Relaxed structures from a DFT study of NF3 adsorbed on bare NiAl(110)

They can include metastable forms and reference structures, such as a clean host or a free molecule. Learned potentials proposed many of the starting structures, and made any amorphous part.

A slab (Al32F3NNi32), relaxed in r2SCAN+rVV10 with the first 32 atoms held:
68
Lattice="11.4299 0 0 -5.7149 8.0822 0 0 0 23" pbc="T T F"
Al 1.429 0 5
Al 4.286 0 5
Al 7.144 0 5
Al 10.001 0 5
Ni 0 2.021 5
Ni 2.857 2.021 5
Ni 5.715 2.021 5
Ni 8.572 2.021 5
Al -1.429 4.041 5
Al 1.429 4.041 5
Al 4.286 4.041 5
Al 7.144 4.041 5
Ni -2.857 6.062 5
Ni 0 6.062 5
Ni 2.857 6.062 5
Ni 5.715 6.062 5
Ni 0 0 7.021
Ni 2.857 0 7.021
Ni 5.715 0 7.021
Ni 8.572 0 7.021
Al -1.429 2.021 7.021
Al 1.429 2.021 7.021
Al 4.286 2.021 7.021
Al 7.144 2.021 7.021
Ni -2.857 4.041 7.021
Ni 0 4.041 7.021
Ni 2.857 4.041 7.021
Ni 5.715 4.041 7.021
Al -4.286 6.062 7.021
Al -1.429 6.062 7.021
Al 1.429 6.062 7.021
Al 4.286 6.062 7.021
Al 1.429 0 9.042
Al 4.286 0.001 9.043
Al 7.143 0.001 9.041
Al 10.001 0.001 9.04
Ni 0 2.021 9.014
Ni 2.857 2.021 9.014
Ni 5.715 2.021 9.014
Ni 8.572 2.021 9.015
Al -1.429 4.041 9.043
Al 1.428 4.041 9.041
Al 4.286 4.04 9.041
Al 7.145 4.041 9.041
Ni -2.858 6.062 9.015
Ni 0 6.062 9.014
Ni 2.857 6.062 9.013
Ni 5.715 6.062 9.013
Ni 2.857 0.001 10.947
Ni 5.715 0.001 10.947
Ni 8.573 -0.001 10.944
Ni -2.858 4.041 10.947
Ni 0.001 4.041 10.947
Ni 2.857 4.042 10.944
Ni 5.716 4.042 10.944
Ni 5.714 8.081 10.945
Al 1.429 2.02 11.142
Al 4.286 2.023 11.143
Al 7.144 2.02 11.143
Al 10.001 2.019 11.144
Al -4.286 6.062 11.141
Al -1.429 6.062 11.141
Al 1.429 6.062 11.142
Al 4.286 6.061 11.14
N 4.271 6.011 14.195
F 4.402 4.782 14.804
F 3.132 6.509 14.791
F 5.263 6.744 14.811

A slab (Al32F3NNi32), relaxed in r2SCAN+rVV10 with the first 32 atoms held:
68
Lattice="11.4299 0 0 -5.7149 8.0822 0 0 0 23" pbc="T T F"
Al 1.429 0 5
Al 4.286 0 5
Al 7.144 0 5
Al 10.001 0 5
Ni 0 2.021 5
Ni 2.857 2.021 5
Ni 5.715 2.021 5
Ni 8.572 2.021 5
Al -1.429 4.041 5
Al 1.429 4.041 5
Al 4.286 4.041 5
Al 7.144 4.041 5
Ni -2.857 6.062 5
Ni 0 6.062 5
Ni 2.857 6.062 5
Ni 5.715 6.062 5
Ni 0 0 7.021
Ni 2.857 0 7.021
Ni 5.715 0 7.021
Ni 8.572 0 7.021
Al -1.429 2.021 7.021
Al 1.429 2.021 7.021
Al 4.286 2.021 7.021
Al 7.144 2.021 7.021
Ni -2.857 4.041 7.021
Ni 0 4.041 7.021
Ni 2.857 4.041 7.021
Ni 5.715 4.041 7.021
Al -4.286 6.062 7.021
Al -1.429 6.062 7.021
Al 1.429 6.062 7.021
Al 4.286 6.062 7.021
Al 1.43 0 9.042
Al 4.286 0 9.043
Al 7.143 0 9.041
Al 10.001 0.001 9.041
Ni 0 2.02 9.014
Ni 2.857 2.021 9.013
Ni 5.715 2.021 9.014
Ni 8.572 2.02 9.015
Al -1.429 4.041 9.043
Al 1.428 4.041 9.041
Al 4.286 4.04 9.04
Al 7.144 4.041 9.041
Ni -2.858 6.062 9.015
Ni 0 6.062 9.014
Ni 2.857 6.062 9.013
Ni 5.715 6.062 9.013
Ni 0 0 10.945
Ni 2.857 0.001 10.947
Ni 5.715 0.001 10.947
Ni 8.572 -0.001 10.944
Ni -2.858 4.041 10.947
Ni 0.001 4.041 10.947
Ni 2.859 4.043 10.943
Ni 5.714 4.042 10.944
Al 1.43 2.022 11.142
Al 4.286 2.023 11.144
Al 7.143 2.021 11.143
Al 10.001 2.019 11.144
Al -4.287 6.062 11.141
Al -1.428 6.062 11.141
Al 1.428 6.063 11.14
Al 4.287 6.064 11.14
N 4.208 5.855 14.218
F 5.083 4.934 14.749
F 2.992 5.403 14.688
F 4.432 6.956 15.016

A slab (Al32F3NNi32), relaxed in r2SCAN+rVV10 with the first 32 atoms held:
68
Lattice="11.4299 0 0 -5.7149 8.0822 0 0 0 23" pbc="T T F"
Al 1.429 0 5
Al 4.286 0 5
Al 7.144 0 5
Al 10.001 0 5
Ni 0 2.021 5
Ni 2.857 2.021 5
Ni 5.715 2.021 5
Ni 8.572 2.021 5
Al -1.429 4.041 5
Al 1.429 4.041 5
Al 4.286 4.041 5
Al 7.144 4.041 5
Ni -2.857 6.062 5
Ni 0 6.062 5
Ni 2.857 6.062 5
Ni 5.715 6.062 5
Ni 0 0 7.021
Ni 2.857 0 7.021
Ni 5.715 0 7.021
Ni 8.572 0 7.021
Al -1.429 2.021 7.021
Al 1.429 2.021 7.021
Al 4.286 2.021 7.021
Al 7.144 2.021 7.021
Ni -2.857 4.041 7.021
Ni 0 4.041 7.021
Ni 2.857 4.041 7.021
Ni 5.715 4.041 7.021
Al -4.286 6.062 7.021
Al -1.429 6.062 7.021
Al 1.429 6.062 7.021
Al 4.286 6.062 7.021
Al 1.413 0.026 9.035
Al 4.303 0.03 9.024
Ni -0.063 2.016 9.019
Ni 2.855 2.019 9.017
Ni 8.58 2.025 9.004
Al 4.325 4.026 9.042
Al -1.466 4.064 8.99
Al 7.192 4.069 8.975
Ni -2.852 6.127 8.999
Ni 5.702 6.086 9.048
Al 1.467 8.061 8.979
Al 4.251 8.066 8.993
Ni 5.788 2.024 9.144
Al 1.388 4.025 9.051
Ni 0.009 6.044 9.05
Ni 2.857 5.985 9.189
Ni 5.922 4.144 10.829
Ni 0.102 8.019 10.829
Ni 11.325 0 10.888
Ni 2.857 3.876 10.864
Ni -0.198 4.04 10.896
Ni -2.861 4.099 10.926
Ni 2.84 8.081 10.911
Ni 2.881 0.169 10.953
Al -4.217 6.19 11.102
Al -1.478 6.154 11.103
Al 1.103 2.019 11.213
Al 9.9 2.018 11.198
Al 4.301 6.096 11.25
Al 7.239 2.033 11.302
Al 1.42 6.066 11.27
Al 4.641 2 11.352
N 2.865 2.077 11.581
F 5.867 2.137 12.678
F 4.406 5.154 12.664
F 1.357 5.308 12.78

A slab (Al32F3NNi32), relaxed in rev-vdW-DF2 with the first 32 atoms held:
68
Lattice="11.5225 0 0 -5.7612 8.1476 0 0 0 23.1863" pbc="T T F"
Al 1.441 0 5.04
Al 4.321 0 5.04
Al 7.202 0 5.04
Al 10.082 0 5.04
Ni 0 2.037 5.04
Ni 2.88 2.037 5.04
Ni 5.761 2.037 5.04
Ni 8.641 2.037 5.04
Al -1.441 4.074 5.04
Al 1.441 4.074 5.04
Al 4.321 4.074 5.04
Al 7.202 4.074 5.04
Ni -2.88 6.111 5.04
Ni 0 6.111 5.04
Ni 2.88 6.111 5.04
Ni 5.761 6.111 5.04
Ni 0 0 7.078
Ni 2.88 0 7.078
Ni 5.761 0 7.078
Ni 8.641 0 7.078
Al -1.441 2.037 7.078
Al 1.441 2.037 7.078
Al 4.321 2.037 7.078
Al 7.202 2.037 7.078
Ni -2.88 4.074 7.078
Ni 0 4.074 7.078
Ni 2.88 4.074 7.078
Ni 5.761 4.074 7.078
Al -4.321 6.111 7.078
Al -1.441 6.111 7.078
Al 1.441 6.111 7.078
Al 4.321 6.111 7.078
Al 1.441 0.001 9.118
Al 4.321 0.001 9.118
Al 7.201 0.001 9.118
Al 10.082 0.001 9.116
Ni 0 2.037 9.083
Ni 2.88 2.037 9.083
Ni 5.761 2.037 9.083
Ni 8.642 2.037 9.083
Al -1.44 4.074 9.119
Al 1.439 4.074 9.117
Al 4.321 4.073 9.117
Al 7.203 4.074 9.117
Ni -2.881 6.111 9.083
Ni 0 6.111 9.083
Ni 2.88 6.111 9.081
Ni 5.762 6.111 9.081
Ni 2.881 0.001 11.04
Ni 5.761 0.001 11.04
Ni 8.643 0 11.038
Ni 11.521 0 11.038
Ni -2.881 4.074 11.04
Ni 0.001 4.074 11.04
Ni 2.88 4.074 11.037
Ni 5.762 4.074 11.037
Al -1.441 2.036 11.244
Al 1.44 2.037 11.243
Al 4.321 2.039 11.244
Al 7.202 2.037 11.243
Al -4.321 6.111 11.242
Al -1.44 6.111 11.242
Al 1.44 6.112 11.242
Al 4.321 6.11 11.236
N 4.322 6.038 14.455
F 4.293 4.786 15.073
F 5.426 6.638 15.068
F 3.254 6.692 15.076

A slab (Al32F3NNi32), relaxed in vdW-DF2 with the first 32 atoms held:
68
Lattice="11.7522 0 0 -5.8761 8.3101 0 0 0 23.6486" pbc="T T F"
Al 1.469 0 5.141
Al 4.407 0 5.141
Al 7.346 0 5.141
Al 10.283 0 5.141
Ni 0 2.078 5.141
Ni 2.938 2.078 5.141
Ni 5.876 2.078 5.141
Ni 8.814 2.078 5.141
Al -1.469 4.155 5.141
Al 1.469 4.155 5.141
Al 4.407 4.155 5.141
Al 7.346 4.155 5.141
Ni -2.938 6.233 5.141
Ni 0 6.233 5.141
Ni 2.938 6.233 5.141
Ni 5.876 6.233 5.141
Ni 0 0 7.219
Ni 2.938 0 7.219
Ni 5.876 0 7.219
Ni 8.814 0 7.219
Al -1.469 2.078 7.219
Al 1.469 2.078 7.219
Al 4.407 2.078 7.219
Al 7.346 2.078 7.219
Ni -2.938 4.155 7.219
Ni 0 4.155 7.219
Ni 2.938 4.155 7.219
Ni 5.876 4.155 7.219
Al -4.407 6.233 7.219
Al -1.469 6.233 7.219
Al 1.469 6.233 7.219
Al 4.407 6.233 7.219
Ni 2.936 6.233 9.25
Ni 5.878 6.233 9.25
Al 1.47 0 9.312
Al 4.407 0.001 9.312
Al 7.344 0.001 9.312
Al 10.283 0.001 9.31
Ni 0 2.078 9.253
Ni 2.938 2.078 9.253
Ni 5.876 2.078 9.253
Ni 8.814 2.078 9.253
Al -1.469 4.155 9.312
Al 1.468 4.155 9.311
Al 4.407 4.154 9.31
Al 7.346 4.155 9.311
Ni -2.938 6.233 9.253
Ni 0 6.233 9.253
Ni -0.001 0 11.278
Ni 2.938 0.001 11.28
Ni 5.876 0.001 11.28
Ni 8.815 0 11.278
Ni -2.939 4.155 11.28
Ni 0 4.155 11.28
Ni 2.937 4.155 11.277
Ni 5.877 4.155 11.277
Al -1.469 2.077 11.478
Al 1.469 2.078 11.477
Al 4.407 2.079 11.478
Al 7.345 2.078 11.477
Al -4.408 6.233 11.477
Al -1.469 6.233 11.476
Al 1.469 6.233 11.477
Al 4.407 6.232 11.458
N 4.371 6.06 14.842
F 4.408 4.771 15.467
F 3.226 6.655 15.468
F 5.45 6.736 15.504

A slab (Al32F3NNi32), relaxed in rev-vdW-DF2 with the first 32 atoms held:
68
Lattice="11.5225 0 0 -5.7612 8.1476 0 0 0 23.1863" pbc="T T F"
Al 1.441 0 5.04
Al 4.321 0 5.04
Al 7.202 0 5.04
Al 10.082 0 5.04
Ni 0 2.037 5.04
Ni 2.88 2.037 5.04
Ni 5.761 2.037 5.04
Ni 8.641 2.037 5.04
Al -1.441 4.074 5.04
Al 1.441 4.074 5.04
Al 4.321 4.074 5.04
Al 7.202 4.074 5.04
Ni -2.88 6.111 5.04
Ni 0 6.111 5.04
Ni 2.88 6.111 5.04
Ni 5.761 6.111 5.04
Ni 0 0 7.078
Ni 2.88 0 7.078
Ni 5.761 0 7.078
Ni 8.641 0 7.078
Al -1.441 2.037 7.078
Al 1.441 2.037 7.078
Al 4.321 2.037 7.078
Al 7.202 2.037 7.078
Ni -2.88 4.074 7.078
Ni 0 4.074 7.078
Ni 2.88 4.074 7.078
Ni 5.761 4.074 7.078
Al -4.321 6.111 7.078
Al -1.441 6.111 7.078
Al 1.441 6.111 7.078
Al 4.321 6.111 7.078
Al 1.507 0.004 9.033
Al 7.136 0.008 9.031
Al -1.441 4.027 9.031
Ni -2.861 6.097 9.044
Ni -0.023 6.1 9.041
Al 4.32 0.011 9.091
Ni 2.898 2.069 9.08
Ni 5.743 2.069 9.081
Al 1.439 4.073 9.094
Al 4.321 4.11 9.109
Al 7.203 4.071 9.095
Ni 2.884 6.109 9.136
Ni 5.759 6.11 9.146
Al 10.081 0.013 9.246
Ni 0.028 2.026 9.174
Ni 8.615 2.028 9.201
Ni -2.785 4.073 10.93
Ni -0.093 4.068 10.932
Ni 2.931 0.032 11.027
Ni 5.713 0.025 11.025
Ni 2.86 4.103 11.004
Ni 5.778 4.103 11.006
Ni 2.456 8.041 11.021
Ni -5.336 8.056 11.025
Al 1.3 6.006 11.243
Al -1.446 6.128 11.246
N 10.082 0.026 11.294
Al 4.326 2.079 11.276
Al -4.182 6.013 11.255
Al 1.465 2.109 11.392
Al 7.172 2.104 11.404
Al 4.33 6.226 11.581
Al 10.06 1.912 11.685
F 0.016 2.029 12.776
F 8.594 2.016 12.798
F 4.291 5.968 13.248

A slab (Al32F3NNi32), relaxed in vdW-DF2 with the first 32 atoms held:
68
Lattice="11.7522 0 0 -5.8761 8.3101 0 0 0 23.6486" pbc="T T F"
Al 1.469 0 5.141
Al 4.407 0 5.141
Al 7.346 0 5.141
Al 10.283 0 5.141
Ni 0 2.078 5.141
Ni 2.938 2.078 5.141
Ni 5.876 2.078 5.141
Ni 8.814 2.078 5.141
Al -1.469 4.155 5.141
Al 1.469 4.155 5.141
Al 4.407 4.155 5.141
Al 7.346 4.155 5.141
Ni -2.938 6.233 5.141
Ni 0 6.233 5.141
Ni 2.938 6.233 5.141
Ni 5.876 6.233 5.141
Ni 0 0 7.219
Ni 2.938 0 7.219
Ni 5.876 0 7.219
Ni 8.814 0 7.219
Al -1.469 2.078 7.219
Al 1.469 2.078 7.219
Al 4.407 2.078 7.219
Al 7.346 2.078 7.219
Ni -2.938 4.155 7.219
Ni 0 4.155 7.219
Ni 2.938 4.155 7.219
Ni 5.876 4.155 7.219
Al -4.407 6.233 7.219
Al -1.469 6.233 7.219
Al 1.469 6.233 7.219
Al 4.407 6.233 7.219
Al 7.277 0.005 9.227
Ni 2.976 2.117 9.234
Ni 5.856 2.117 9.248
Al -1.464 4.09 9.248
Ni -2.922 6.211 9.227
Ni -0.02 6.192 9.222
Al 1.528 0.003 9.253
Al 4.406 0.001 9.268
Ni 0.029 2.048 9.252
Ni 8.762 2.061 9.311
Al 1.469 4.149 9.327
Al 4.414 4.21 9.277
Al 7.335 4.164 9.311
Ni 2.936 6.243 9.259
Ni 5.875 6.268 9.268
Al 10.281 0.036 9.596
Ni -2.849 4.105 11.184
Ni -0.089 8.269 11.25
Ni -0.135 3.962 11.256
Ni 3.031 4.25 11.258
Ni 5.821 4.249 11.268
Ni 2.441 8.069 11.278
Ni -2.84 8.306 11.263
Ni -5.39 8.285 11.357
Al 4.438 2.104 11.517
Al 1.614 2.156 11.471
Al 1.276 6.012 11.518
Al -4.282 6.13 11.497
Al -1.483 6.176 11.499
N 10.256 0.019 11.634
Al 7.238 2.117 11.568
Al 4.468 6.411 12.134
Al 10.166 1.791 12.422
F 8.417 1.93 13.061
F -0.665 1.978 13.823
F 4.375 6.261 13.813
